Relaxed surfaces of Y6Ir2O (P21/c)

Miller indices refer to the conventional cell with roughly a = 6.4 Å, b = 7.1 Å, c = 11.2 Å, beta = 123.4°. A slab's termination, or an adsorbate's site, needn't be the most stable one. Unless it was free, the lattice is the bulk crystal's, which may come from another functional.

A (001) slab with H added as an adsorbate (1 H, 8 Ir, 4 O and 24 Y atoms, net moment 2.7 μB), relaxed in r2SCAN with the first 19 atoms held:
37
Lattice="7.0881 0 0 0 12.8114 0 0 0 24.6456" pbc="T T F"
O 3.82 2.762 6.724
Y 2.403 1.191 7.079
Y 5.765 1.964 7.117
Y 2.284 7.526 7.154
Y 5.866 8.385 7.17
Y 3.212 4.12 8.327
Y 3.248 10.398 8.548
Y 6.82 5.452 8.723
Y 6.802 11.819 8.722
Ir 4.315 6.693 8.811
Ir 4.312 0.092 8.879
Ir 0.777 2.78 8.895
Ir 0.786 9.186 8.931
Y 2.234 0.917 10.52
Y 5.876 1.758 10.563
Y 2.244 7.36 10.604
Y 5.878 8.194 10.633
O 0 6.176 11.073
O 0 12.582 11.073
Y 1.224 4.158 11.511
Y 4.856 4.982 11.547
Y 1.209 10.594 11.587
Y 4.851 11.431 11.631
Ir 6.319 3.167 13.22
Ir 2.8 5.703 13.294
Ir 6.319 9.571 13.258
Ir 2.778 12.261 13.279
Y 0.285 0.536 13.417
Y 0.285 6.898 13.415
Y 3.861 1.943 13.639
Y 3.886 8.244 13.833
Y 1.313 3.963 14.953
Y 4.796 4.766 15.001
Y 1.331 10.401 15.038
Y 4.697 11.163 15.073
O 3.272 9.599 15.436
H 3.354 3.109 15.53

A (001) slab with H added as an adsorbate (1 H, 8 Ir, 4 O and 24 Y atoms, net moment 3.3 μB), relaxed in r2SCAN with the first 19 atoms held:
37
Lattice="7.0881 0 0 0 12.8114 0 0 0 24.6456" pbc="T T F"
O 3.82 2.762 6.724
Y 2.403 1.191 7.079
Y 5.765 1.964 7.117
Y 2.284 7.526 7.154
Y 5.866 8.385 7.17
Y 3.212 4.12 8.327
Y 3.248 10.398 8.548
Y 6.82 5.452 8.723
Y 6.802 11.819 8.722
Ir 4.315 6.693 8.811
Ir 4.312 0.092 8.879
Ir 0.777 2.78 8.895
Ir 0.786 9.186 8.931
Y 2.234 0.917 10.52
Y 5.876 1.758 10.563
Y 2.244 7.36 10.604
Y 5.878 8.194 10.633
O 0 6.176 11.073
O 0 12.582 11.073
Y 1.207 4.171 11.517
Y 4.853 4.997 11.548
Y 1.229 10.612 11.588
Y 4.889 11.431 11.615
Ir 6.314 3.158 13.219
Ir 6.352 9.562 13.227
Ir 2.814 12.29 13.243
Ir 2.787 5.686 13.329
Y 0.287 6.925 13.446
Y 0.278 0.509 13.504
Y 3.824 1.989 13.57
Y 3.887 8.275 13.821
Y 1.234 3.996 14.973
Y 4.823 4.835 14.984
Y 1.365 10.523 15.039
Y 4.806 11.185 15.056
O 3.312 9.665 15.398
H 6.899 12.17 15.469

A (001) slab with CO added as an adsorbate (1 C, 8 Ir, 5 O and 24 Y atoms), relaxed in r2SCAN with the first 19 atoms held:
38
Lattice="7.0881 0 0 0 12.8114 0 0 0 24.6456" pbc="T T F"
O 3.82 2.762 6.724
Y 2.403 1.191 7.079
Y 5.765 1.964 7.117
Y 2.284 7.526 7.154
Y 5.866 8.385 7.17
Y 3.212 4.12 8.327
Y 3.248 10.398 8.548
Y 6.82 5.452 8.723
Y 6.802 11.819 8.722
Ir 4.315 6.693 8.811
Ir 4.312 0.092 8.879
Ir 0.777 2.78 8.895
Ir 0.786 9.186 8.931
Y 2.234 0.917 10.52
Y 5.876 1.758 10.563
Y 2.244 7.36 10.604
Y 5.878 8.194 10.633
O 0 6.176 11.073
O 0 12.582 11.073
Y 4.853 4.998 11.524
Y 1.196 4.161 11.558
Y 1.203 10.613 11.57
Y 4.834 11.451 11.604
Ir 6.276 3.105 13.149
Ir 6.314 9.676 13.223
Ir 2.769 12.309 13.24
Ir 2.848 5.616 13.257
Y 0.272 0.538 13.418
Y 3.784 2.044 13.487
Y 0.309 6.937 13.494
Y 4.172 8.03 14.199
Y 1.391 10.327 14.967
Y 4.67 11.24 15.016
Y 4.864 4.76 15.131
Y 1.072 4.258 15.167
O 5.743 6.819 15.242
C 6.809 5.935 15.526
O 3.349 9.625 15.474

A (001) slab with CO added as an adsorbate (1 C, 8 Ir, 5 O and 24 Y atoms, net moment 1.4 μB), relaxed in r2SCAN with the first 19 atoms held:
38
Lattice="7.0881 0 0 0 12.8114 0 0 0 24.6456" pbc="T T F"
O 3.82 2.762 6.724
Y 2.403 1.191 7.079
Y 5.765 1.964 7.117
Y 2.284 7.526 7.154
Y 5.866 8.385 7.17
Y 3.212 4.12 8.327
Y 3.248 10.398 8.548
Y 6.82 5.452 8.723
Y 6.802 11.819 8.722
Ir 4.315 6.693 8.811
Ir 4.312 0.092 8.879
Ir 0.777 2.78 8.895
Ir 0.786 9.186 8.931
Y 2.234 0.917 10.52
Y 5.876 1.758 10.563
Y 2.244 7.36 10.604
Y 5.878 8.194 10.633
O 0 6.176 11.073
O 0 12.582 11.073
Y 1.178 4.145 11.532
Y 4.843 5.015 11.609
Y 1.206 10.614 11.559
Y 4.85 11.446 11.599
Ir 6.302 3.083 13.164
Ir 6.319 9.619 13.181
Ir 2.771 12.299 13.238
Y 0.268 0.494 13.436
Ir 2.789 5.372 13.405
Y 3.777 2.049 13.515
Y 0.271 6.881 13.474
Y 4.195 7.888 14.297
Y 1.365 10.284 14.95
Y 4.652 11.163 14.998
Y 1.037 4.061 15.088
Y 4.766 4.704 15.206
C 5.85 6.678 15.235
O 3.311 9.579 15.461
O 6.861 5.768 15.564

A (001) slab with CO added as an adsorbate (1 C, 8 Ir, 5 O and 24 Y atoms, net moment 2.1 μB), relaxed in r2SCAN with the first 19 atoms held:
38
Lattice="7.0881 0 0 0 12.8114 0 0 0 24.6456" pbc="T T F"
O 3.82 2.762 6.724
Y 2.403 1.191 7.079
Y 5.765 1.964 7.117
Y 2.284 7.526 7.154
Y 5.866 8.385 7.17
Y 3.212 4.12 8.327
Y 3.248 10.398 8.548
Y 6.82 5.452 8.723
Y 6.802 11.819 8.722
Ir 4.315 6.693 8.811
Ir 4.312 0.092 8.879
Ir 0.777 2.78 8.895
Ir 0.786 9.186 8.931
Y 2.234 0.917 10.52
Y 5.876 1.758 10.563
Y 2.244 7.36 10.604
Y 5.878 8.194 10.633
O 0 6.176 11.073
O 0 12.582 11.073
Y 4.889 5.016 11.516
Y 1.236 4.129 11.585
Y 4.891 11.507 11.624
Y 1.189 10.656 11.833
Ir 2.857 12.645 13.069
Ir 6.405 3.289 13.329
Y 0.188 6.821 13.309
Ir 6.104 9.642 13.317
Ir 3.011 5.422 13.393
Y 3.875 2.346 13.601
Y 0.326 0.66 13.675
Y 3.765 8.141 13.775
Y 4.127 11.169 14.98
Y 1.288 4.471 15.295
Y 5.199 5.099 15.308
O 2.829 9.471 15.287
C 0.041 6.542 15.523
Y 0.706 9.165 15.456
O 6.971 5.688 16.611

A (001) slab (8 Ir, 4 O and 24 Y atoms, net moment 3.6 μB), relaxed in r2SCAN with the first 19 atoms held:
36
Lattice="7.0881 0 0 0 12.8114 0 0 0 24.6456" pbc="T T F"
O 3.82 2.762 6.724
Y 2.403 1.191 7.079
Y 5.765 1.964 7.117
Y 2.284 7.526 7.154
Y 5.866 8.385 7.17
Y 3.212 4.12 8.327
Y 3.248 10.398 8.548
Y 6.82 5.452 8.723
Y 6.802 11.819 8.722
Ir 4.315 6.693 8.811
Ir 4.312 0.092 8.879
Ir 0.777 2.78 8.895
Ir 0.786 9.186 8.931
Y 2.234 0.917 10.52
Y 5.876 1.758 10.563
Y 2.244 7.36 10.604
Y 5.878 8.194 10.633
O 0 6.176 11.073
O 0 12.582 11.073
Y 1.211 4.159 11.513
Y 4.845 4.993 11.543
Y 1.212 10.594 11.584
Y 4.856 11.435 11.629
Ir 6.305 3.167 13.215
Ir 2.777 5.654 13.34
Ir 6.315 9.571 13.252
Ir 2.777 12.261 13.27
Y 0.289 0.535 13.427
Y 0.274 6.899 13.424
Y 3.845 1.956 13.597
Y 3.878 8.232 13.816
Y 1.226 3.964 14.979
Y 4.811 4.828 14.995
Y 1.327 10.39 15.031
Y 4.69 11.161 15.068
O 3.272 9.59 15.42

A (001) slab (16 Ir, 8 O and 48 Y atoms, net moment 3.4 μB), relaxed in r2SCAN:
72
Lattice="7.0881 0 0 0 12.8114 0 0 0 33.9911" pbc="T T F"
O 6.808 12.48 7.997
Y 1.266 4.451 8.356
Y 4.78 5.317 8.37
Y 1.137 10.916 8.362
Y 4.867 11.68 8.391
Y 0.312 1.037 9.609
Y 0.284 7.293 9.851
Y 3.823 2.388 9.98
Ir 6.327 3.646 10.03
Y 3.828 8.754 10.017
Ir 2.769 6.118 10.123
Ir 6.332 9.825 10.218
Ir 2.767 12.545 10.151
Y 1.318 4.314 11.781
Y 4.758 5.169 11.827
Y 1.332 10.722 11.77
Y 4.753 11.556 11.811
O 3.556 3.113 12.289
O 3.484 9.527 12.324
Y 2.315 1.132 12.815
Y 5.792 1.982 12.843
Y 2.296 7.542 12.865
Y 5.807 8.4 12.912
Ir 4.282 0.095 14.55
Y 3.278 3.799 14.623
Ir 4.262 6.496 14.602
Y 3.273 10.216 14.627
Ir 0.738 2.805 14.682
Y 6.791 5.468 14.743
Y 6.808 11.879 14.726
Ir 0.739 9.21 14.776
Y 2.255 0.909 16.361
Y 5.873 1.802 16.412
Y 2.238 7.301 16.393
Y 5.859 8.199 16.452
O 7.079 6.159 17.012
O 0.01 12.598 16.979
Y 1.229 10.558 17.54
Y 1.215 4.144 17.579
Y 4.833 5.037 17.631
Y 4.85 11.456 17.598
Y 0.298 0.478 19.248
Ir 6.349 9.547 19.216
Ir 6.35 3.141 19.309
Y 0.28 6.879 19.265
Y 3.81 2.147 19.368
Ir 2.806 5.851 19.441
Y 3.815 8.541 19.364
Ir 2.826 12.261 19.389
Y 1.296 3.964 21.148
Y 1.281 10.357 21.079
Y 4.793 11.216 21.127
Y 4.773 4.814 21.176
O 3.532 2.833 21.702
O 3.604 9.23 21.668
Y 2.33 0.777 22.165
Y 5.77 1.632 22.21
Y 2.335 7.201 22.18
Y 5.757 8.035 22.221
Ir 4.321 6.213 23.84
Ir 0.757 8.932 23.773
Ir 4.319 12.639 23.868
Ir 0.761 2.3 23.961
Y 3.265 3.558 24.011
Y 3.26 10.003 23.974
Y 6.804 11.464 24.14
Y 6.777 4.909 24.382
Y 2.308 0.629 25.621
Y 5.822 1.495 25.635
Y 2.221 7.078 25.601
Y 5.951 7.842 25.629
O 0.28 6.277 25.994

A (11-1) slab (12 Ir, 6 O and 36 Y atoms, net moment 2 μB), relaxed in r2SCAN with the first 22 atoms held:
54
Lattice="9.3484 0 0 0.1575 9.5524 0 0 0 29.2729" pbc="T T F"
Y 7.179 8.758 12.036
Y 0.772 6.714 12.117
Y 4.304 6.823 12.119
Y 2.426 3.577 12.402
O 0.157 4.293 12.787
O 4.91 9.069 12.787
Y 7.237 5.008 13.172
Y 5.359 1.763 13.454
Y 8.892 1.872 13.457
Y 2.642 9.38 13.538
Ir 2.522 6.82 14.484
Ir 2.545 2.377 14.853
Y 0.764 4.73 15.089
Y 5.525 8.158 15.128
Y 4.296 4.721 15.198
Y 9.057 8.149 15.237
Ir 7.118 0.949 15.472
Ir 7.298 6.059 15.841
Y 7.179 3.499 16.788
Y 0.772 1.455 16.869
Y 4.304 1.564 16.871
Y 2.584 7.87 17.153
Y 1.976 0.326 7.915
O 9.333 9.458 8.273
Y 7.252 0.868 8.488
O 4.613 5.087 8.495
Y 5.289 7.075 8.744
Y 2.533 4.983 8.756
Y 9.121 7.286 8.807
Ir 2.253 2.421 9.886
Ir 2.518 7.748 9.938
Y 5.435 3.895 10.151
Y 4.172 0.451 10.525
Y 8.95 3.811 10.457
Y 0.56 0.393 10.647
Ir 7.221 6.322 10.737
Ir 7.142 1.763 11.056
O 0.365 8.565 17.515
O 4.943 3.76 17.628
Y 7.403 9.228 17.834
Y 5.529 6.073 18.274
Y 8.967 6.141 18.259
Y 2.583 4.164 18.395
Ir 2.469 1.526 19.14
Ir 2.97 6.71 19.674
Y 0.916 9.064 19.801
Y 5.424 2.96 19.854
Y 8.927 2.858 20.044
Y 4.479 9.159 19.996
Ir 7.092 0.769 20.218
Ir 7.24 5.201 20.358
Y 7.504 7.859 21.295
Y 0.989 5.88 21.354
Y 4.752 5.836 21.6

A (21-1) slab (16 Ir, 8 O and 48 Y atoms, net moment 4.1 μB), relaxed in r2SCAN with the first 30 atoms held:
72
Lattice="11.7317 0 0 -3.0413 12.9024 0 0 0 26.4434" pbc="T T F"
Y 4.154 7.831 11.418
Y 10.011 1.306 11.547
Ir 2.204 10.36 11.642
Y 10.214 4.854 11.696
Y 0.577 8.166 11.728
O 0.125 3.096 11.82
O -1.395 9.547 11.82
Y 1.768 1.337 11.944
Y 8.364 10.928 11.912
Ir 6.738 8.734 11.998
Y 1.972 4.886 12.094
Y 4.787 11.263 12.222
Ir 7.368 1.263 12.581
Y 6.921 5.96 12.574
Y 4.835 3.125 13.187
Y -0.176 11.066 13.257
Ir 0.333 0.025 13.862
Y 9.469 8.23 13.87
Y -0.128 2.927 14.221
Y 2.687 9.305 14.35
Ir 9.653 5.456 14.445
Y 8.027 3.262 14.531
Y 2.891 12.853 14.5
O 6.054 4.644 14.623
O 4.533 11.095 14.623
Y 4.082 6.025 14.715
Y 6.176 9.336 14.747
Ir 2.455 3.831 14.801
Y 6.38 12.885 14.897
Y 0.505 6.36 15.026
Y -0.555 8.214 7.749
Y 9.418 4.923 8.269
Y 8.387 12.725 8.461
Ir 8.959 9.933 8.567
Y 7.735 0.32 8.848
Y 2.415 6.162 8.898
Y 4.068 2.707 8.957
Y 2.789 9.696 8.959
Ir 9.602 2.315 9.066
Y 5.937 6.361 9.116
O 4.495 8.198 9.108
O 5.937 1.548 9.3
Y 6.278 9.784 9.343
Ir 2.106 0.831 9.38
Y 0.428 3.155 9.428
Ir -0.25 6.244 9.663
Y -0.574 10.946 9.839
Y 7.138 3.136 10.438
Y 9.087 7.989 10.398
Ir 4.496 4.896 10.81
Y 5.074 0.228 11.035
Y 2.626 1.06 15.408
Ir 0.162 9.295 15.633
Y 7.304 6.202 16.046
Y -2.479 11.055 16.005
Y 5.233 3.244 16.604
Ir 4.909 7.946 16.781
Y 4.231 11.035 17.015
Ir 5.594 0.457 17.063
Y 10.112 4.406 17.101
O -1.278 12.643 17.143
O 0.164 5.992 17.335
Y -1.278 7.829 17.328
Ir 6.789 11.875 17.378
Y 1.87 4.494 17.485
Y 2.244 8.029 17.546
Y 0.591 11.483 17.486
Y -0.034 0.968 17.595
Ir 7.432 4.257 17.876
Y 8.003 1.466 17.983
Y 6.973 9.268 18.174
Y 5.214 5.976 18.695

A (11-3) slab (16 Ir, 8 O and 48 Y atoms, net moment 4.2 μB), relaxed in r2SCAN:
72
Lattice="9.5537 0 0 0.8097 13.452 0 0 0 28.9719" pbc="T T F"
Y 0.74 1.179 7.724
Y 4.449 2.642 8.318
Y 8.893 4.297 8.382
Y 1.264 11.259 8.489
Y 8.125 13.339 8.709
Ir 1.847 2.973 9.319
O 9.564 6.171 9.346
Ir 6.949 2.561 9.386
Y 2.308 5.799 9.372
Y 7.91 7.682 9.502
O 0.835 13.368 9.537
Ir 8.609 10.276 9.996
Ir 3.285 10.606 10.215
Y 2.56 0.097 10.304
Y 5.981 11.182 10.567
Y 9.149 1.985 10.89
Y 5.934 4.729 10.887
Y 1.39 8.896 10.996
Y 4.699 8.118 11.372
Y 9.819 12.125 11.535
Y 5.727 1.379 11.625
Y 9.543 5.566 11.748
Y 2.82 3.393 11.906
Ir 2.618 6.384 12.066
Ir 7.038 6.778 12.273
Y 7.928 9.328 12.69
O 5.214 3.516 12.811
O 5.756 10.337 12.772
Y 3.467 11.082 12.913
Ir 3.319 0.352 13.008
Ir 7.85 0.594 13.308
Y 7.646 3.48 13.887
Y 4.79 5.588 13.896
Y 6.552 12.308 13.984
Y 0.831 1.199 14.122
Y 1.781 8.078 14.3
Y 4.442 2.177 14.672
Y 5.391 9.056 14.85
Y 10.034 11.399 14.988
Y 1.432 4.667 15.075
Y 8.13 6.775 15.085
Ir 7.927 9.66 15.664
Ir 2.904 9.903 15.963
Y 3.566 12.625 16.059
O 1.008 6.739 16.161
O 1.277 13.37 16.2
Y 7.849 0.927 16.281
Ir 8.738 3.477 16.699
Ir 3.605 3.871 16.906
Y 3.402 6.862 17.066
Y 6.233 4.689 17.223
Y 10.05 8.875 17.347
Y 6.768 11.581 17.437
Y 1.524 2.137 17.6
Y 4.832 1.359 17.976
Y 9.843 5.526 18.085
Y 6.627 8.269 18.082
Y 1.051 12.525 18.404
Y 3.663 10.158 18.668
Ir 3.747 13.101 18.757
Ir 7.978 13.431 18.976
O 6.197 10.339 19.435
Y 7.866 2.573 19.469
O 6.212 4.084 19.626
Y 3.915 4.456 19.6
Ir 8.828 7.693 19.586
Ir 4.376 7.282 19.653
Y 8.461 10.368 20.263
Y 5.769 12.448 20.483
Y 6.883 5.958 20.59
Y 1.774 7.613 20.654
Y 5.483 9.076 21.248

A (001) slab (8 Ir, 4 O and 24 Y atoms, net moment 1.9 μB), relaxed in r2SCAN with the first 18 atoms held:
36
Lattice="6.4057 0 0 0 7.0881 0 0 0 33.4345" pbc="T T F"
O 3.318 3.544 12.323
Y 5.333 2.325 12.879
Y 4.458 5.79 12.909
Y 2.608 3.271 14.609
Ir 6.328 4.281 14.614
Ir 3.625 0.737 14.704
Y 0.939 6.815 14.709
Y 5.495 2.246 16.409
Y 4.62 5.869 16.439
O 0.23 0 16.996
Y 2.245 1.219 17.552
Y 1.371 4.842 17.582
Y 5.926 0.273 19.282
Ir 3.24 6.351 19.287
Ir 0.537 2.807 19.377
Y 4.257 3.817 19.382
Y 2.407 1.298 21.082
Y 1.532 4.763 21.112
O 0.353 6.861 7.984
Y 1.907 1.202 8.339
Y 1.169 4.929 8.384
Y 5.481 0.352 9.682
Y 4.084 3.859 10.035
Ir 0.321 2.811 10.159
Ir 2.984 6.356 10.185
Y 2.145 1.345 11.767
Y 1.285 4.783 11.821
O 3.523 3.531 21.677
Y 5.572 2.319 22.182
Y 4.698 5.765 22.213
Ir 4.013 0.776 23.944
Ir 0.117 4.34 23.858
Y 2.76 3.261 23.997
Y 1.359 6.809 24.132
Y 5.723 2.335 25.605
Y 4.799 5.845 25.608

A (010) slab (8 Ir, 4 O and 24 Y atoms, net moment 0.1 μB), relaxed in r2SCAN:
36
Lattice="6.4057 0 0 -0.2298 9.3456 0 0 0 28.529" pbc="T T F"
Y 4.258 0.215 8.021
Y 3.819 4.455 7.979
Y 0.708 2.244 8.706
Y 6.182 7.15 8.75
O 6.364 0.15 8.874
Ir 3.338 2.238 9.63
Ir 3.715 6.961 9.643
Y 1.845 8.832 10.498
Y 1.852 5.222 10.55
Y 5.237 0.467 11.158
Y 5.016 4.229 11.151
Ir -0.074 7.002 11.604
Y 2.326 2.377 12.226
O 2.938 4.651 12.575
Y 3.72 6.955 12.795
Ir 5.999 2.426 13.164
Y 0.935 5.237 13.79
Y 0.809 8.705 13.862
Y 4.253 0.564 14.739
Y 4.127 4.033 14.667
Ir 2.681 7.099 15.365
Y 0.632 2.282 15.734
O 6.026 9.324 15.954
Y 5.414 7.05 16.303
Ir 3.244 2.329 16.925
Y 1.919 5.14 17.371
Y 1.698 8.901 17.378
Y 5.169 0.549 17.979
Y 5.163 4.16 18.031
Ir 0.627 2.288 18.886
Ir 0.02 6.911 18.899
O 3.046 4.823 19.655
Y 3.094 2.477 19.779
Y 3.796 6.917 19.823
Y 0.94 4.888 20.508
Y 0.501 9.127 20.55

A (10-4) slab (16 Ir, 8 O and 48 Y atoms, net moment 6.6 μB), relaxed in r2SCAN:
72
Lattice="7.0881 0 0 0 21.5759 0 0 0 25.147" pbc="T T F"
Y 6.835 4.075 7.895
Y 3.797 14.863 7.895
Ir 4.451 2.838 8.086
Y 5.998 8.006 8.077
Ir 6.181 13.626 8.086
Y 4.634 18.794 8.077
Y 2.171 8.647 8.329
Y 1.373 19.435 8.329
Y 5.84 0.49 8.413
Y 4.792 11.278 8.413
O 0.259 9.878 8.508
O 3.285 20.666 8.508
Y 2.4 1.221 8.834
Y 3.309 5.245 8.754
Y 1.144 12.009 8.834
Y 0.235 16.033 8.754
Ir 0.768 6.236 9.294
Ir 2.776 17.024 9.294
Ir 4.288 8.85 10.066
Ir 6.344 19.638 10.066
Y 4.805 2.971 10.819
Y 5.827 13.759 10.819
Y 6.842 9.663 10.873
Y 3.79 20.451 10.873
O 3.664 5.1 11.103
Y 5.746 6.36 11.095
O 6.969 15.888 11.103
Y 4.886 17.148 11.095
Y 1.243 3.769 11.195
Y 2.301 14.557 11.195
Y 2.368 7.117 11.433
Y 1.176 17.905 11.433
Y 0.305 0.245 11.62
Y 3.239 11.033 11.62
Ir 2.79 1.357 11.819
Ir 0.754 12.145 11.819
Ir 6.334 3.657 13.328
Ir 4.298 14.445 13.328
Y 3.849 4.77 13.527
Y 6.783 15.558 13.527
Y 4.72 8.685 13.714
Y 5.912 19.473 13.714
Y 4.787 1.245 13.952
O 3.425 10.702 14.044
Y 5.845 12.033 13.952
O 0.119 21.49 14.044
Y 1.342 9.442 14.052
Y 2.202 20.23 14.052
Y 1.261 2.043 14.328
Y 0.246 6.14 14.274
Y 2.283 12.831 14.328
Y 3.298 16.928 14.274
Ir 2.8 6.953 15.081
Ir 0.744 17.741 15.081
Ir 6.32 9.566 15.853
Ir 4.313 20.354 15.853
Y 5.944 3.794 16.313
Y 4.688 14.582 16.313
Y 3.779 10.558 16.393
Y 6.853 21.346 16.393
O 6.829 5.924 16.639
O 3.803 16.712 16.639
Y 2.296 4.524 16.734
Y 1.248 15.312 16.734
Y 4.917 7.156 16.818
Y 5.715 17.944 16.818
Ir 0.907 2.176 17.061
Y 1.09 7.797 17.07
Ir 2.637 12.964 17.061
Y 2.454 18.585 17.07
Y 3.291 0.94 17.252
Y 0.253 11.728 17.252

A (111) slab (16 Ir, 8 O and 48 Y atoms, net moment 1.8 μB), relaxed in r2SCAN:
72
Lattice="9.5537 0 0 -1.1179 13.2088 0 0 0 28.1335" pbc="T T F"
Y 8.983 5.966 7.651
Y 4.573 1.086 7.8
Y 0.079 12.294 7.817
Y 4.351 7.341 8.001
Y 6.851 9.718 8.181
Y 7.835 2.038 8.943
Y 2.359 4.128 8.904
Ir 1.732 6.808 8.908
O 5.651 2.494 9.004
Ir 6.889 7.04 8.951
O 4.697 9.574 8.995
Ir 7.369 12.618 9.237
Y 2.378 9.632 9.559
Ir 2.256 12.628 9.576
Y 4.856 11.715 10.001
Y 5.893 4.706 10.122
Y 1.39 1.066 10.477
Y -0.49 7.701 10.49
Y 4.808 1.738 11.064
Y 5.549 8.404 11.108
Y -0.903 11.108 11.05
Y -0.048 4.293 11.275
Y 2.599 6.423 11.474
Ir 2.594 3.421 11.681
Ir 7.031 3.345 12.231
Y 8.018 0.623 12.325
Ir 3.055 9.266 12.314
Y 2.171 11.948 12.35
O 0.28 6.368 12.409
O -0.233 12.98 12.447
Ir 7.575 9.3 12.975
Y 7.515 6.276 13.243
Y 4.644 4.211 13.589
Y 0.575 8.508 13.559
Y 5.369 10.853 13.667
Y 1.595 1.631 13.77
Y 4.165 7.769 14.363
Y 1.117 5.189 14.544
Y -0.727 11.756 14.466
Y 5.185 0.892 14.574
Y 7.799 3.124 14.89
Ir 7.739 0.099 15.159
O 5.481 3.032 15.724
O 4.876 9.629 15.687
Ir 2.706 0.134 15.82
Y 7.296 8.777 15.808
Y 2.471 10.66 15.784
Ir 8.283 6.055 15.903
Ir 3.166 5.979 16.453
Y 3.162 2.976 16.659
Y 5.809 5.107 16.858
Y 0.212 0.996 17.026
Y 0.952 7.662 17.07
Y 5.546 11.5 17.083
Y 6.251 1.699 17.644
Y 4.37 8.333 17.657
Y -0.133 4.694 18.011
Y -0.214 10.894 18.133
Ir 2.387 9.98 18.558
Y 2.265 12.977 18.574
Ir 6.827 9.991 18.896
O 0.109 6.906 19.129
O -0.054 13.034 19.138
Ir 8.425 2.36 19.183
Ir 4.028 2.591 19.226
Y 3.402 5.272 19.23
Y 7.479 7.362 19.19
Y 7.345 12.891 19.953
Y 1.409 2.058 20.132
Y 1.187 8.313 20.333
Y 4.563 10.314 20.316
Y 6.331 3.433 20.482

A (11-3) slab (16 Ir, 8 O and 48 Y atoms, net moment 4 μB), relaxed in r2SCAN:
72
Lattice="9.5537 0 0 0.8097 13.452 0 0 0 28.042" pbc="T T F"
Y 4.564 2.858 7.843
Y 4.334 9.005 7.783
Y 9.194 4.175 7.855
Y 1.071 11.145 8.024
Y 7.643 0.278 8.117
Ir 7.066 2.756 8.983
Ir 1.982 3.062 8.95
Y 2.436 5.801 9.025
O 9.61 6.061 8.96
Y 7.901 7.534 9.091
O 10.345 13.33 9.238
Y 2.368 0.178 9.489
Ir 8.605 10.12 9.589
Ir 3.368 10.662 9.553
Y 6.056 11.281 10.057
Y 9.269 1.995 10.448
Y 5.914 4.826 10.468
Y 1.465 8.87 10.484
Y 5.764 1.392 11.085
Y 4.811 8.145 11.076
Y 9.771 12.109 11.09
Y 9.603 5.516 11.258
Y 2.886 3.331 11.483
Ir 2.646 6.376 11.799
Ir 7.112 6.688 11.978
Ir 3.294 0.442 12.216
Y 7.934 9.316 12.246
O 5.735 10.304 12.267
Y 3.482 11.187 12.322
O 5.247 3.501 12.392
Ir 7.829 0.579 12.868
Y 7.638 3.443 13.328
Y 4.821 5.539 13.532
Y 6.528 12.297 13.478
Y 0.871 1.126 13.63
Y 1.769 8.199 13.87
Y 4.454 2.056 14.172
Y 5.352 9.129 14.412
Y 1.401 4.716 14.51
Y 10.058 11.41 14.564
Y 8.138 6.811 14.714
Ir 7.947 9.676 15.174
O 0.976 6.754 15.65
Y 3.55 12.52 15.72
Y 7.843 0.939 15.796
Ir 2.929 9.813 15.826
O 1.298 13.403 15.775
Ir 8.664 3.567 16.064
Ir 3.577 3.879 16.243
Y 3.337 6.924 16.559
Y 6.173 4.739 16.784
Y 1.412 2.11 16.966
Y 10.013 8.863 16.957
Y 6.815 11.598 16.952
Y 4.757 1.385 17.558
Y 9.862 5.429 17.574
Y 6.508 8.26 17.594
Y 0.976 12.426 17.986
Ir 7.171 0.135 18.453
Ir 3.664 13.045 18.489
Y 3.855 10.077 18.553
O 6.241 10.376 18.804
Y 7.875 2.721 18.952
Y 3.786 4.454 19.017
O 6.166 4.193 19.082
Ir 4.24 7.193 19.092
Ir 8.71 7.499 19.059
Y 8.133 9.977 19.925
Y 5.962 12.561 20.018
Y 6.582 6.08 20.187
Y 1.659 7.396 20.199
Y 1.889 1.25 20.259

A (21-3) slab (16 Ir, 8 O and 48 Y atoms, net moment 3.2 μB), relaxed in r2SCAN with the first 30 atoms held:
72
Lattice="11.7317 0 0 3.2922 13.068 0 0 0 26.3711" pbc="T T F"
Y 6.355 7.692 11.145
Y 4.082 2.295 11.509
Y 13.124 8.681 11.506
Ir 6.136 4.94 11.599
Y 7.571 2.62 11.74
Y 13.051 12.438 11.65
Y 11.735 5.525 11.863
Ir 1.439 3.205 12.004
Y 9.547 8.775 11.953
Y 3.492 5.849 12.094
Y 9.475 12.532 12.097
Y 1.22 0.453 12.459
Ir 3.976 8.715 12.58
Y 6.707 10.58 13.108
O 5.929 1.61 13.186
O 7.575 8.144 13.186
Y 8.442 5.709 13.263
Ir 11.173 7.574 13.791
Y 10.638 2.768 13.913
Y 5.675 3.757 14.274
Y 11.657 10.44 14.277
Ir 10.418 0.016 14.367
Y 5.602 7.514 14.418
Y 3.414 10.764 14.508
Y 4.286 0.601 14.631
Y 2.098 3.851 14.721
Ir 9.014 11.349 14.772
Y 7.775 0.926 14.862
Y 2.025 7.608 14.865
Y 8.794 8.597 15.226
Y 8.796 2.688 7.816
O 9.102 11.568 8.165
Y 13.836 12.509 8.446
Y 11.611 7.203 8.578
Y 5.731 0.525 8.736
Ir 10.94 4.408 8.656
Y 7.514 10.404 8.949
Y 5.46 4.381 9.032
Y 3.28 7.616 8.972
Ir 13.509 9.851 9.094
Y 10.871 10.693 9.172
Y 2 0.684 9.255
Y 1.855 4.393 9.34
Ir 9.147 8.22 9.434
Ir 8.347 0.743 9.714
Y 8.748 5.528 9.799
Y 10.868 2.41 10.437
O 13.378 6.553 10.367
O 3.335 13.058 10.384
Y 4.205 10.662 10.514
Ir 6.864 12.452 10.932
Ir 8.182 3.816 15.569
Y 0.987 0.809 15.935
Y 10.978 5.633 15.858
O 11.851 3.226 16.004
O 13.43 9.731 15.971
Ir 3.655 2.571 16.651
Y 6.456 10.707 16.793
Y 4.227 5.586 17.03
Ir 5.969 7.947 16.983
Y 13.285 11.88 17.029
Y 9.895 2.539 17.156
Ir 1.67 6.436 17.276
Y 7.798 5.987 17.359
Y 11.844 8.665 17.368
Y 9.603 11.935 17.393
Y 6.272 2.694 17.506
Ir 4.152 11.836 17.666
Y 3.532 9.039 17.815
Y 1.375 3.785 17.928
O 7.665 11.897 18.246
Y 3.104 0.461 18.585
